Relaxed crystal structures

ZrPt (Cmcm), relaxed in r2SCAN:
{"group": "Cmcm", "cell": {"a": 3.441, "b": 10.397, "c": 4.28}, "sites": [["Zr", "4c", 0, 0.1411, 0.25], ["Pt", "4c", 0, 0.4077, 0.25]]}

ZrPtSi (Pnma), relaxed in r2SCAN:
{"group": "Pnma", "cell": {"a": 6.628, "b": 3.912, "c": 7.566}, "sites": [["Zr", "4c", 0.024, 0.25, 0.678], ["Pt", "4c", 0.1453, 0.25, 0.0647], ["Si", "4c", 0.7641, 0.25, 0.1215]]}

ZrPtAl (Pnma), relaxed in r2SCAN:
{"group": "Pnma", "cell": {"a": 6.727, "b": 4.192, "c": 7.541}, "sites": [["Zr", "4c", 0.0139, 0.25, 0.686], ["Pt", "4c", 0.7651, 0.25, 0.1018], ["Al", "4c", 0.1507, 0.25, 0.0721]]}

ZrPtBe (Pnma), relaxed in r2SCAN:
{"group": "Pnma", "cell": {"a": 6.391, "b": 3.852, "c": 7.367}, "sites": [["Zr", "4c", -0.0179, 0.25, 0.6897], ["Pt", "4c", 0.8348, 0.25, 0.0693], ["Be", "4c", 0.2085, 0.25, 0.1113]]}

ZrPtBe2 (Fm-3m), relaxed in r2SCAN:
{"group": "Fm-3m", "cell": {"a": 5.924}, "sites": [["Zr", "4a", 0, 0, 0], ["Pt", "4b", 0.5, 0.5, 0.5], ["Be", "8c", 0.25, 0.25, 0.25]]}

Zr2Pt2BeSi (Pmc21), relaxed in r2SCAN:
{"group": "Pmc2_1", "cell": {"a": 3.887, "b": 7.478, "c": 6.496}, "sites": [["Zr", "2a", 0, 0.4344, 0.021], ["Zr", "2b", 0.5, 0.071, 0.9799], ["Pt", "2a", 0, 0.8052, 0.1635], ["Pt", "2b", 0.5, 0.6736, 0.8554], ["Si", "2a", 0, 0.8664, 0.777], ["Be", "2b", 0.5, 0.6272, 0.2185]]}

ZrPtBe2 (Cmcm), no spin, relaxed in r2SCAN:
{"group": "Cmcm", "cell": {"a": 4.064, "b": 9.292, "c": 5.812}, "sites": [["Zr", "4c", 0, 0.4064, 0.25], ["Pt", "4c", 0, 0.6988, 0.25], ["Be", "8f", 0, 0.1206, 0.0638]]}

Zr4Pt3Be2Si3 (Pm), relaxed in r2SCAN:
{"group": "Pm", "cell": {"a": 6.539, "b": 3.877, "c": 7.445, "beta": 88.41}, "sites": [["Zr", "1a", 0.022, 0, 0.68], ["Zr", "1a", 0.5239, 0, 0.8164], ["Zr", "1b", 0.4941, 0.5, 0.1802], ["Zr", "1b", 0.9885, 0.5, 0.3038], ["Be", "1a", 0.1982, 0, 0.0769], ["Pt", "1a", 0.6727, 0, 0.4483], ["Pt", "1b", 0.3568, 0.5, 0.5684], ["Pt", "1b", 0.8499, 0.5, 0.9129], ["Si", "1a", 0.7913, 0, 0.1124], ["Si", "1a", 0.2841, 0, 0.3761], ["Be", "1b", 0.7221, 0.5, 0.6118], ["Si", "1b", 0.23, 0.5, 0.8971]]}

Zr3Pt3BeSi2 (P-62m), no spin, relaxed in r2SCAN:
{"group": "P-62m", "cell": {"a": 6.486, "c": 3.925}, "sites": [["Zr", "3f", 0.5905, 0, 0], ["Pt", "3g", 0.2481, 0, 0.5], ["Si", "2d", "1/3", "2/3", 0.5], ["Be", "1a", 0, 0, 0]]}

Zr2Pt2BeSi (Pmn21), no spin, relaxed in r2SCAN:
{"group": "Pmn2_1", "cell": {"a": 3.878, "b": 6.543, "c": 7.446}, "sites": [["Zr", "2a", 0, 0.7795, 0.684], ["Zr", "2a", 0, 0.262, 0.8208], ["Pt", "2a", 0, 0.9049, 0.0697], ["Pt", "2a", 0, 0.3996, 0.434], ["Si", "2a", 0, 0.519, 0.1206], ["Be", "2a", 0, 0.0375, 0.388]]}
